Relaxed structures from a DFT study of the aqueous cleavage of the Ge-Si bond of GeH(OH)2-SiH3 (a cluster model of SiGe) by F⁻; 3 further explicit waters

They can include metastable forms and fragments. Learned potentials proposed many of the starting structures.

The reactants' complex (1 F, 1 Ge, 12 H, 5 O and 1 Si atoms, charge -1, singlet), relaxed in B3LYP-D4 in a continuum of water:
20
pbc="F F F"
O 1.382 -1.23 -0.435
Ge -0.224 -1.93 0.041
O -1.166 -2.17 -1.49
Si -1.397 -0.426 1.502
F 0.92 1.044 -1.596
O -1.436 0.415 -2.437
O 1.261 2.482 0.523
O 2.491 0.239 1.715
H 1.246 -0.356 -0.907
H 0.089 -3.347 0.545
H -1.366 -1.286 -1.886
H -2.777 -0.933 1.71
H -0.702 -0.344 2.81
H -1.453 0.92 0.882
H -0.538 0.715 -2.108
H -2.078 0.914 -1.911
H 0.388 2.64 0.91
H 1.085 1.962 -0.314
H 2.091 1.085 1.413
H 2.183 -0.395 1.032

The products' complex (1 F, 1 Ge, 12 H, 5 O and 1 Si atoms, charge -1, singlet), relaxed in B3LYP-D4 in a continuum of water:
20
pbc="F F F"
O -1.308 -0.228 -1.676
Ge 0.47 -0.819 -1.408
O 0.568 -1.442 -3.115
Si 0.844 -0.702 2.772
F 2.317 -1.382 -1.187
O 1.063 0.894 -1.173
O -2.608 0.787 0.441
O -0.336 2.449 0.673
H -1.38 0.401 -2.41
H 0.073 -1.707 -0.224
H 1.459 -1.799 -3.26
H 1.078 -0.128 4.121
H 1.737 -0.039 1.793
H 1.141 -2.156 2.804
H 2.018 0.868 -1.002
H -0.571 -0.496 2.387
H -3.409 1.215 0.107
H -2.17 0.39 -0.364
H 0.203 1.931 0.033
H -1.187 1.961 0.689

An intermediate (1 F, 1 Ge, 12 H, 5 O and 1 Si atoms, charge -1, singlet), relaxed in B3LYP-D4 in a continuum of water:
20
pbc="F F F"
O 0.471 1.163 -1.297
Ge 1.378 -0.173 -0.409
O 0.658 -1.526 -1.556
Si 0.433 -0.992 1.623
F 2.042 1.394 0.832
O 0.27 3.117 1.733
O -2.252 0.755 -0.814
O -1.967 -1.996 -1.332
H 0.724 2.014 -0.904
H 2.848 -0.293 -0.85
H 0.948 -1.418 -2.475
H -0.306 -2.268 1.431
H -0.504 0.023 2.166
H 1.515 -1.221 2.614
H 0.936 2.455 1.411
H -0.566 2.629 1.748
H -1.308 0.976 -0.987
H -2.276 -0.217 -0.951
H -2.062 -2.557 -0.548
H -0.982 -1.865 -1.435

An intermediate (1 F, 1 Ge, 12 H, 5 O and 1 Si atoms, charge -1, singlet), relaxed in B3LYP-D4 in a continuum of water:
20
pbc="F F F"
O 1.436 2.241 -0.028
Ge 1.248 1.541 1.584
O 0.096 0.187 1.605
Si 0.951 -2.561 -0.027
F 2.829 0.792 1.955
O -2.431 0.836 0.699
O 0.715 0.389 -1.825
O -1.983 0.922 -2.001
H 1.197 1.58 -0.742
H 0.97 2.578 2.657
H 0.371 -0.58 0.998
H 0.88 -3.471 1.192
H 0.152 -3.435 -0.984
H 2.345 -2.958 -0.496
H -1.549 0.583 1.064
H -3.034 0.135 0.989
H -0.253 0.555 -1.945
H 0.75 -0.397 -1.226
H -2.472 0.203 -2.428
H -2.216 0.859 -1.04
